Relaxed surfaces of HgGeTe (P3m1)

Miller indices refer to the conventional cell with roughly a = 4.3 Å, c = 5.7 Å. A slab's termination, or an adsorbate's site, needn't be the most stable one. Unless it was free, the lattice is the bulk crystal's, which may come from another functional.

A (11-25) slab (11 Ge, 11 Hg and 11 Te atoms), relaxed in r2SCAN+rVV10 with the first 15 atoms held:
33
Lattice="7.1252 0 0 3.5626 11.6771 0 0 0 26.8795" pbc="T T F"
Hg 3.563 4.422 11.027
Ge 2.375 7.061 11.592
Hg 7.125 2.61 12.001
Te 8.313 9.592 11.956
Ge 5.938 5.249 12.566
Te 4.75 7.781 12.93
Hg 3.563 0.799 12.975
Ge 2.375 3.438 13.54
Te 8.313 5.969 13.904
Hg 3.563 10.664 13.949
Ge 5.938 1.626 14.514
Te 4.75 4.158 14.879
Hg 7.125 8.853 14.923
Ge 5.938 11.492 15.488
Te 1.188 2.346 15.853
Hg 6.887 9.952 8.075
Ge 2.326 0.977 8.728
Hg 4.145 6.867 8.977
Hg 1.241 3.421 9.354
Ge 9.439 10.691 9.644
Te 4.75 1.488 9.796
Hg 7.17 6.036 9.906
Ge 6.038 8.738 10.646
Te 4.747 11.391 10.865
Hg 3.574 7.036 15.962
Ge 9.531 9.766 16.545
Te 4.743 0.573 16.752
Hg 7.042 5.219 17.054
Ge 5.939 7.959 17.507
Te 4.77 10.477 17.781
Ge 2.509 6.262 18.322
Te 8.342 8.634 18.734
Te 4.796 6.711 19.562

A (21-30) slab (10 Ge, 10 Hg and 10 Te atoms), relaxed in r2SCAN+rVV10 with the first 12 atoms held:
30
Lattice="5.5306 0 0 0 10.884 0 0 0 27.2766" pbc="T T F"
Ge 1.728 9.329 11.17
Te 3.248 6.997 11.618
Hg 5.511 4.665 12.067
Ge 1.728 2.332 12.516
Te 3.248 0 12.965
Hg 5.511 8.552 13.414
Ge 1.728 6.219 13.863
Te 3.248 3.887 14.312
Hg 5.511 1.555 14.76
Ge 1.728 10.107 15.209
Te 3.248 7.774 15.658
Hg 5.511 5.442 16.107
Ge 1.301 8.535 7.398
Te 2.963 6.448 7.478
Hg 5.457 4.16 7.844
Ge 1.249 1.51 8.696
Te 2.905 10.215 8.827
Hg 5.22 7.697 9.377
Ge 1.697 5.594 9.722
Te 2.941 3.065 10.094
Hg 5.318 0.773 10.845
Ge 1.773 3.217 16.591
Te 3.157 0.777 17
Hg 5.441 9.178 17.564
Ge 1.871 6.922 17.938
Te 3.356 4.65 18.26
Ge 1.667 10.605 19.002
Hg 0.379 2.622 19.18
Te 3.264 8.54 19.626
Hg 0.375 5.783 20.258

A (31-41) slab (22 Ge, 22 Hg and 22 Te atoms), relaxed in r2SCAN+rVV10 with the first 24 atoms held:
66
Lattice="12.2085 0 0 1.92 13.6512 0 0 0 24.9765" pbc="T T F"
Te 7.709 1.243 10.964
Hg 4.15 3.151 11.038
Ge 12.565 5.51 11.021
Te 8.669 8.068 10.964
Hg 5.11 9.977 11.038
Ge 13.525 12.336 11.021
Te 11.174 3.235 11.936
Te 12.134 10.06 11.936
Ge 2.862 0.677 11.993
Hg 7.615 5.143 12.01
Ge 3.822 7.502 11.993
Hg 8.575 11.969 12.01
Te 2.431 5.227 12.909
Te 3.391 12.052 12.909
Hg 10.12 0.309 12.983
Ge 6.328 2.668 12.966
Hg 11.08 7.135 12.983
Ge 7.288 9.494 12.966
Te 4.937 0.393 13.882
Ge 9.793 4.66 13.939
Te 5.897 7.219 13.882
Ge 10.753 11.486 13.939
Hg 1.377 2.301 13.956
Hg 2.337 9.127 13.956
Hg 3.867 2.356 6.863
Hg 7.187 0.439 7.191
Ge 12.715 11.247 7.28
Hg 7.155 3.887 7.684
Te 11.476 9.031 8.008
Te 10.463 2.011 8.055
Ge 3.966 13.484 8.246
Ge 3.067 6.543 8.258
Hg 10.49 5.797 8.792
Te 2.705 11.141 8.931
Hg 11.483 13.018 8.891
Te 1.839 4.319 9.009
Ge 5.568 1.621 9.28
Ge 6.594 8.526 9.291
Te 6.1 12.989 9.832
Hg 0.529 1.304 9.879
Ge 9.195 3.457 9.94
Te 5.217 6.274 9.908
Hg 1.484 7.985 9.875
Ge 10.225 10.446 9.957
Te 8.311 2.459 14.815
Te 9.309 9.301 14.797
Ge 1.139 6.494 15.05
Ge 2.135 13.435 14.986
Hg 5.631 11.329 15.205
Te 11.795 4.177 15.829
Ge 4.689 8.674 15.888
Te 12.824 11.27 15.862
Ge 3.67 1.727 15.981
Hg 5.109 4.698 16.213
Hg 8.518 6.156 16.151
Ge 7.799 10.68 16.565
Hg 10.843 1.486 16.724
Te 3.119 6.623 16.92
Te 4.073 13.27 16.853
Ge 7.197 3.424 17.112
Hg 11.292 7.564 17.073
Hg 9.472 12.897 17.154
Te 5.62 1.318 17.822
Te 6.651 8.652 17.754
Ge 11.984 12.837 17.86
Hg 2.097 3.33 17.979

A (12-33) slab (10 Ge, 10 Hg and 10 Te atoms), relaxed in r2SCAN+rVV10 with the first 12 atoms held:
30
Lattice="6.8928 0 0 1.2276 10.8145 0 0 0 24.5802" pbc="T T F"
Te 7.516 10.101 10.392
Hg 2.44 0.505 10.507
Ge 5.069 1.772 10.926
Te 0.624 3.059 11.479
Hg 3.667 4.278 11.594
Ge 6.297 5.545 12.013
Te 1.851 6.832 12.567
Hg 4.895 8.051 12.682
Ge 7.525 9.317 13.101
Te 3.079 10.604 13.654
Hg 4.895 1.009 13.769
Ge 0.632 2.276 14.188
Hg 1.433 10.35 7.076
Te 5.11 9.647 7.167
Hg 1.288 3.925 7.621
Ge 2.582 1.032 7.836
Te 4.93 2.619 8.314
Hg 2.434 7.757 8.625
Ge 3.809 4.985 9.01
Te 6.211 6.287 9.386
Ge 5.09 8.833 9.738
Te 3.068 3.624 14.669
Hg 6.235 4.823 15.036
Ge 2.047 6.187 15.239
Te 4.452 7.399 15.939
Hg 7.53 8.719 16.035
Ge 3.413 9.835 16.305
Hg 0.552 1.651 17.049
Te 4.528 0.617 17.056
Ge 3.06 2.824 17.301

A (11-25) slab (11 Ge, 11 Hg and 11 Te atoms), relaxed in r2SCAN+rVV10 with the first 14 atoms held:
33
Lattice="7.1252 0 0 3.5626 11.6771 0 0 0 25.9053" pbc="T T F"
Hg 3.563 4.422 11.027
Te 4.75 11.404 10.982
Ge 2.375 7.061 11.592
Hg 7.125 2.61 12.001
Te 8.313 9.592 11.956
Ge 5.938 5.249 12.566
Te 4.75 7.781 12.93
Hg 3.563 0.799 12.975
Ge 2.375 3.438 13.54
Te 8.313 5.969 13.904
Hg 3.563 10.664 13.949
Ge 5.938 1.626 14.514
Te 4.75 4.158 14.879
Hg 7.125 8.853 14.923
Hg 6.773 0.624 7.195
Hg 7.137 9.667 8.004
Ge 5.913 3.292 8.1
Ge 2.312 0.909 8.709
Hg 3.498 8.046 8.868
Te 1.306 3.415 8.967
Hg 5.886 5.898 9.462
Ge 9.52 10.772 9.673
Te 4.737 1.61 9.996
Ge 5.962 8.744 10.663
Ge 5.971 11.538 15.539
Te 1.21 2.34 15.78
Hg 3.34 6.848 16.455
Ge 9.48 9.73 16.539
Te 4.775 0.589 16.775
Hg 7.67 5.427 17.279
Ge 6.099 8.078 17.313
Te 4.749 10.434 17.734
Te 8.252 8.757 18.704

A (21-30) slab (10 Ge, 10 Hg and 10 Te atoms), relaxed in r2SCAN+rVV10 with the first 12 atoms held:
30
Lattice="5.5306 0 0 0 10.884 0 0 0 27.2766" pbc="T T F"
Hg 5.511 0.777 11.17
Ge 1.728 9.329 11.618
Te 3.248 6.997 12.067
Hg 5.511 4.665 12.516
Ge 1.728 2.332 12.965
Te 3.248 0 13.414
Hg 5.511 8.552 13.863
Ge 1.728 6.219 14.312
Te 3.248 3.887 14.76
Hg 5.511 1.555 15.209
Ge 1.728 10.107 15.658
Te 3.248 7.774 16.107
Hg 3.201 2.767 6.957
Te 3.005 6.433 7.93
Ge 1.37 8.532 7.872
Hg 0.045 4.123 8.189
Ge 1.539 1.55 9.022
Te 3.029 10.158 9.309
Hg 5.273 7.669 9.839
Ge 1.73 5.531 10.169
Te 3.092 3.077 10.612
Hg 0.016 5.431 16.602
Ge 1.831 3.215 17.083
Te 3.199 0.751 17.422
Hg 5.519 9.228 18.158
Ge 1.903 6.943 18.358
Te 3.35 4.675 18.774
Hg 0.165 2.371 19.345
Ge 1.813 10.635 19.528
Te 3.319 8.482 20.08

A (22-41) slab (11 Ge, 11 Hg and 11 Te atoms), relaxed in r2SCAN+rVV10 with the first 12 atoms held:
33
Lattice="7.1252 0 0 3.5626 11.2507 0 0 0 24.9684" pbc="T T F"
Ge 5.938 6.76 10.483
Te 8.313 8.254 10.761
Hg 3.563 10.48 11.174
Ge 2.375 0.947 11.494
Te 4.75 2.441 11.772
Hg 7.125 4.666 12.186
Ge 2.375 6.384 12.505
Te 4.75 7.878 12.783
Hg 7.125 10.103 13.197
Ge 5.938 0.571 13.516
Te 1.188 2.065 13.794
Hg 3.563 4.29 14.208
Hg 9.26 10.177 7.407
Ge 2.398 1.505 7.542
Te 4.629 2.956 7.62
Hg 7.18 5.443 8.093
Ge 2.487 7.303 8.526
Te 4.948 8.423 8.561
Hg 6.817 10.749 9.147
Ge 5.819 1.308 9.479
Hg 3.64 5.065 9.53
Te 1.16 2.643 9.682
Te 8.358 7.291 14.822
Ge 6.048 5.749 14.869
Hg 3.729 9.544 15.315
Ge 2.303 0.259 15.596
Te 4.763 1.543 15.823
Hg 7.212 3.859 16.446
Ge 2.593 5.54 16.38
Te 4.767 7.024 16.879
Ge 9.718 11.002 17.302
Hg 7.014 9.478 17.464
Te 1.141 1.353 17.782

A (11-24) slab (10 Ge, 10 Hg and 10 Te atoms), relaxed in r2SCAN+rVV10 with the first 12 atoms held:
30
Lattice="7.1252 0 0 0 9.9136 0 0 0 27.299" pbc="T T F"
Hg 0 3.075 11.72
Ge 5.938 5.757 12.023
Te 4.75 8.311 12.137
Hg 3.563 1.367 12.867
Ge 2.375 4.049 13.17
Te 1.188 6.604 13.284
Hg 0 9.574 14.015
Ge 5.938 2.342 14.318
Te 4.75 4.897 14.432
Hg 3.563 7.867 15.162
Ge 2.375 0.635 15.465
Te 1.188 3.19 15.579
Hg 3.053 8.715 8.355
Ge 2.069 1.499 8.66
Hg 0.962 4.052 9.044
Hg 6.976 6.756 9.307
Te 4.475 2.111 9.684
Ge 5.8 9.298 9.771
Hg 3.586 4.805 10.483
Te 1.003 0.324 10.887
Ge 2.502 7.328 10.911
Hg 0.072 6.164 16.294
Te 4.764 1.463 16.649
Ge 6 8.883 16.674
Hg 3.47 4.447 17.625
Ge 2.376 7.223 17.811
Te 1.213 9.757 17.856
Ge 6.097 5.576 18.681
Te 4.8 7.962 18.956
Te 1.224 6.126 19.951

A (11-24) slab (15 Ge, 15 Hg and 15 Te atoms), relaxed in r2SCAN+rVV10 with the first 9 atoms held:
45
Lattice="7.1252 0 0 0 9.9136 0 0 0 33.0364" pbc="T T F"
Hg 3.563 7.867 15.162
Ge 2.375 0.635 15.465
Te 1.188 3.19 15.579
Hg 0 6.16 16.31
Ge 5.938 8.842 16.613
Te 4.75 1.483 16.727
Hg 3.563 4.453 17.457
Ge 2.375 7.135 17.76
Te 1.188 9.69 17.874
Hg 2.799 9.1 8.318
Ge 1.748 1.861 8.671
Hg 0.641 4.384 9.073
Hg 6.651 7.052 9.315
Te 4.181 2.446 9.633
Ge 5.538 9.576 9.626
Hg 3.386 5.116 10.406
Ge 2.248 7.51 10.782
Te 0.687 0.622 10.883
Hg 6.885 3.213 11.739
Te 4.456 8.636 11.93
Ge 5.927 5.693 12.035
Hg 3.508 1.465 12.744
Ge 2.395 3.946 13.226
Te 1.091 6.722 13.163
Hg 7.063 9.548 14.012
Ge 5.925 2.309 14.382
Te 4.707 4.94 14.372
Hg 0.035 2.727 18.7
Ge 5.935 5.346 19.014
Te 4.735 7.936 19.047
Hg 3.651 1.04 19.814
Te 1.212 6.244 20.127
Ge 2.443 3.662 20.178
Hg 0.13 9.224 20.959
Ge 6.061 1.926 21.408
Te 4.798 4.523 21.389
Hg 3.729 7.539 21.975
Ge 2.555 0.315 22.506
Te 1.315 2.821 22.541
Hg 0.02 5.752 23.359
Ge 6.062 8.486 23.594
Te 4.902 1.121 23.743
Ge 2.659 6.885 24.345
Te 1.352 9.241 24.76
Te 4.884 7.339 25.697

A (11-20) slab (7 Ge, 7 Hg and 7 Te atoms), relaxed in r2SCAN+rVV10:
21
Lattice="5.5306 0 0 0 7.1252 0 0 0 26.6013" pbc="T T F"
Hg 0.091 3.673 7.023
Te 3.192 5.966 7.064
Ge 1.642 1.059 7.279
Hg 5.403 7.039 8.945
Te 3.121 2.352 9.142
Ge 1.826 4.853 9.1
Ge 1.69 1.154 11.176
Te 3.352 5.977 11.171
Hg 0.041 3.577 11.294
Te 3.128 2.312 13.301
Ge 1.886 4.78 13.301
Hg 0.016 7.109 13.301
Hg 0.041 3.577 15.307
Ge 1.69 1.154 15.426
Te 3.352 5.977 15.43
Te 3.121 2.352 17.459
Ge 1.826 4.853 17.501
Hg 5.403 7.039 17.656
Ge 1.642 1.059 19.322
Te 3.192 5.966 19.537
Hg 0.091 3.673 19.578

A (11-20) slab with Hg2 beyond the crystal's formula (10 Ge, 12 Hg and 10 Te atoms), relaxed in r2SCAN+rVV10:
32
Lattice="7.1252 0 0 0 11.0611 0 0 0 26.6013" pbc="T T F"
Hg 6.269 10.734 7.025
Hg 3.789 10.899 9.002
Te 6.036 2.509 9.139
Te 6.032 7.794 9.13
Ge 1.049 9.488 9.283
Ge 1.148 4.026 9.446
Hg 3.766 5.497 9.472
Hg 7.017 0.168 10.927
Ge 4.906 9.184 11.136
Te 2.447 2.404 11.189
Hg 7.116 5.68 11.193
Te 2.353 8.053 11.234
Ge 4.945 3.637 11.312
Te 6.118 1.894 13.301
Ge 1.261 3.742 13.301
Hg 3.479 5.562 13.301
Te 6.008 7.63 13.301
Ge 1.223 9.454 13.301
Hg 3.583 11.034 13.301
Ge 4.945 3.637 15.289
Te 2.447 2.404 15.413
Hg 7.116 5.68 15.409
Te 2.353 8.053 15.367
Ge 4.906 9.184 15.465
Hg 7.017 0.168 15.674
Hg 3.766 5.497 17.129
Ge 1.148 4.026 17.155
Ge 1.049 9.488 17.318
Te 6.036 2.509 17.462
Te 6.032 7.794 17.472
Hg 3.789 10.899 17.599
Hg 6.269 10.734 19.576

A (11-20) slab with Hg2 beyond the crystal's formula (6 Ge, 8 Hg and 6 Te atoms), relaxed in r2SCAN+rVV10:
20
Lattice="5.5306 0 0 0 7.1252 0 0 0 28.6581" pbc="T T F"
Hg 0.318 6.502 6.996
Hg 0.205 3.837 8.782
Te 3.166 6.088 9.237
Ge 1.518 1.1 9.406
Te 3.104 2.458 11.158
Ge 1.726 4.897 11.211
Hg 5.335 7.096 11.157
Ge 1.716 1.225 13.188
Hg 5.511 3.601 13.28
Te 3.229 5.982 13.283
Hg 5.511 0.038 15.378
Te 3.229 2.419 15.375
Ge 1.716 4.787 15.47
Ge 1.726 1.334 17.447
Hg 5.335 3.533 17.501
Te 3.104 6.02 17.5
Ge 1.518 4.663 19.252
Te 3.166 2.526 19.421
Hg 0.205 0.275 19.876
Hg 0.318 2.94 21.662
